Relaxed structures: F-43m CuI(110) on Pnma GeS(100)

3 cells of CuI(110) on 5 of GeS(100), with [1-10] along [001]; the film is strained by +4.2% and +0.3% in the plane and −1.3% along its normal. The learned potential PET-MAD placed the film on the substrate, for up to three pairs of terminations. DFT then relaxed up to 6 Å on each side of the interface, with the rest of the substrate held and the rest of the film rigid, and the same atoms of each slab alone.

The interface (27 Cu, 50 Ge, 27 I and 50 S atoms), relaxed in r2SCAN+rVV10:
154
Lattice="0 4.4093 0 -18.0104 0 0 0 0 57.6" pbc="T T F"
Ge -15.31 2.646 6.989
Ge -11.707 2.646 6.989
Ge -8.105 2.646 6.989
Ge -4.503 2.646 6.989
Ge -0.901 2.646 6.989
S -17.108 4.247 7.3
S -13.505 4.247 7.3
S -9.903 4.247 7.3
S -6.301 4.247 7.3
S -2.699 4.247 7.3
S -15.305 2.056 9.331
S -11.703 2.056 9.331
S -8.101 2.056 9.331
S -4.499 2.056 9.331
S -0.897 2.056 9.331
Ge -17.107 0.457 9.632
Ge -13.505 0.457 9.632
Ge -9.902 0.457 9.632
Ge -6.3 0.457 9.632
Ge -2.698 0.457 9.632
Ge -15.309 3.83 12.354
Ge -11.707 3.83 12.354
Ge -8.105 3.83 12.354
Ge -4.503 3.83 12.354
Ge -0.901 3.83 12.354
S -17.11 2.235 12.649
S -13.508 2.235 12.649
S -9.906 2.235 12.649
S -6.304 2.235 12.649
S -2.702 2.235 12.649
S -15.309 0.03 14.719
S -11.707 0.03 14.719
S -8.105 0.03 14.719
S -4.503 0.03 14.719
S -0.901 0.03 14.719
Ge -17.11 1.626 15.014
Ge -13.508 1.626 15.014
Ge -9.906 1.626 15.014
Ge -6.304 1.626 15.014
Ge -2.702 1.626 15.014
Ge -15.309 2.784 17.613
Ge -11.707 2.784 17.613
Ge -8.105 2.784 17.613
Ge -4.503 2.784 17.613
Ge -0.901 2.784 17.613
S -17.11 4.379 17.908
S -13.508 4.379 17.908
S -9.906 4.379 17.908
S -6.304 4.379 17.908
S -2.702 4.379 17.908
S -15.309 2.174 19.978
S -11.707 2.174 19.978
S -8.105 2.174 19.978
S -4.503 2.174 19.978
S -0.901 2.174 19.978
Ge -17.11 0.579 20.273
Ge -13.508 0.579 20.273
Ge -9.906 0.579 20.273
Ge -6.304 0.579 20.273
Ge -2.702 0.579 20.273
Ge -15.309 3.83 22.872
Ge -11.707 3.83 22.872
Ge -8.105 3.83 22.872
Ge -4.503 3.83 22.872
Ge -0.901 3.83 22.872
S -17.11 2.235 23.168
S -13.508 2.235 23.168
S -9.906 2.235 23.168
S -6.304 2.235 23.168
S -2.702 2.235 23.168
S -15.309 0.03 25.238
S -11.707 0.03 25.238
S -8.105 0.03 25.238
S -4.503 0.03 25.238
S -0.901 0.03 25.238
Ge -17.11 1.626 25.533
Ge -13.508 1.626 25.533
Ge -9.906 1.626 25.533
Ge -6.304 1.626 25.533
Ge -2.702 1.626 25.533
Ge -8.103 2.647 28.149
Ge -4.495 2.658 28.146
Ge -15.35 2.623 28.23
Ge -11.75 2.625 28.221
Ge -0.853 2.614 28.33
S -9.927 4.229 28.471
S -6.301 4.234 28.49
S -2.666 4.23 28.536
S -13.536 4.205 28.576
S -17.115 4.2 28.712
S -8.091 2.039 30.489
S -4.529 2.033 30.474
S -15.302 2.002 30.556
S -11.711 2.023 30.572
S -0.915 2.037 30.707
Ge -6.311 0.421 30.844
Ge -9.899 0.513 30.758
Ge -2.732 0.511 30.814
Ge -13.513 0.398 30.939
Ge -17.086 0.489 31.099
Cu -9.71 4.171 32.934
Cu -3.156 4.176 32.962
Cu -16.758 4.384 33.5
I -15.493 2.17 33.946
I -9.575 1.991 34.096
I -3.673 2 34.051
I -0.476 4.266 35.697
I -6.53 4.211 35.892
I -12.58 4.258 35.868
Cu -1.872 2.059 35.998
Cu -13.901 2.056 36.103
Cu -7.839 2.007 36.168
Cu -17.043 4.228 37.932
Cu -11.033 4.228 37.939
I -15.628 2.025 38.034
I -3.522 2.025 38.005
Cu -4.989 4.227 37.967
I -9.609 2.024 38.055
Cu -13.992 2.024 40.074
Cu -7.989 2.024 40.074
Cu -1.985 2.024 40.074
I -12.554 4.228 40.074
I -6.551 4.228 40.074
I -0.547 4.228 40.074
I -15.556 2.023 42.162
I -9.552 2.023 42.162
I -3.549 2.023 42.162
Cu -16.994 4.229 42.162
Cu -10.991 4.229 42.162
Cu -4.987 4.229 42.162
Cu -13.992 2.024 44.25
Cu -7.989 2.024 44.25
Cu -1.985 2.024 44.25
I -12.554 4.228 44.25
I -6.551 4.228 44.25
I -0.547 4.228 44.25
I -15.621 2.029 46.278
I -9.618 2.029 46.278
I -3.614 2.029 46.278
Cu -17.025 4.232 46.438
Cu -11.021 4.232 46.438
Cu -5.018 4.232 46.438
I -12.712 4.244 48.39
I -6.708 4.244 48.39
I -0.705 4.244 48.39
Cu -14.213 2.04 48.471
Cu -8.21 2.04 48.471
Cu -2.206 2.04 48.471
Cu -16.396 4.242 49.493
Cu -10.393 4.242 49.493
Cu -4.389 4.242 49.493
I -15.662 2.038 50.568
I -9.658 2.038 50.568
I -3.655 2.038 50.568

The strained slab of F-43m CuI(110) alone (27 Cu and 27 I atoms), relaxed in r2SCAN+rVV10:
54
Lattice="0 4.4093 0 -18.0104 0 0 0 0 30.24" pbc="T T F"
I -3.753 2.221 6.75
I -15.778 1.722 6.78
I -9.769 2.342 6.773
Cu -4.381 0.05 7.949
Cu -10.368 0.141 7.973
Cu -16.38 3.924 7.978
Cu -2.335 1.599 8.765
Cu -8.333 1.68 8.761
Cu -14.337 2.412 8.766
I -12.795 0.069 8.881
I -0.799 3.942 8.884
I -6.77 4.059 8.865
Cu -17.04 4.205 10.727
Cu -11.036 4.249 10.734
Cu -5.033 4.206 10.742
I -15.652 1.997 10.995
I -9.643 2.046 10.993
I -3.65 1.976 10.997
Cu -13.989 2 12.996
Cu -7.986 2 12.996
Cu -1.982 2 12.996
I -12.551 4.204 12.996
I -6.548 4.204 12.996
I -0.544 4.204 12.996
I -15.553 1.999 15.084
I -9.549 1.999 15.084
I -3.546 1.999 15.084
Cu -16.991 4.204 15.084
Cu -10.988 4.204 15.084
Cu -4.984 4.204 15.084
Cu -13.989 2 17.172
Cu -7.986 2 17.172
Cu -1.982 2 17.172
I -12.551 4.204 17.172
I -6.548 4.204 17.172
I -0.544 4.204 17.172
I -15.618 2.005 19.2
I -9.614 2.005 19.2
I -3.611 2.005 19.2
Cu -17.022 4.208 19.36
Cu -11.018 4.208 19.36
Cu -5.015 4.208 19.36
I -12.709 4.219 21.312
I -6.705 4.219 21.312
I -0.702 4.219 21.312
Cu -14.21 2.016 21.393
Cu -8.206 2.016 21.393
Cu -2.203 2.016 21.393
Cu -16.393 4.218 22.415
Cu -10.389 4.218 22.415
Cu -4.386 4.218 22.415
I -15.658 2.014 23.49
I -9.655 2.014 23.49
I -3.651 2.014 23.49
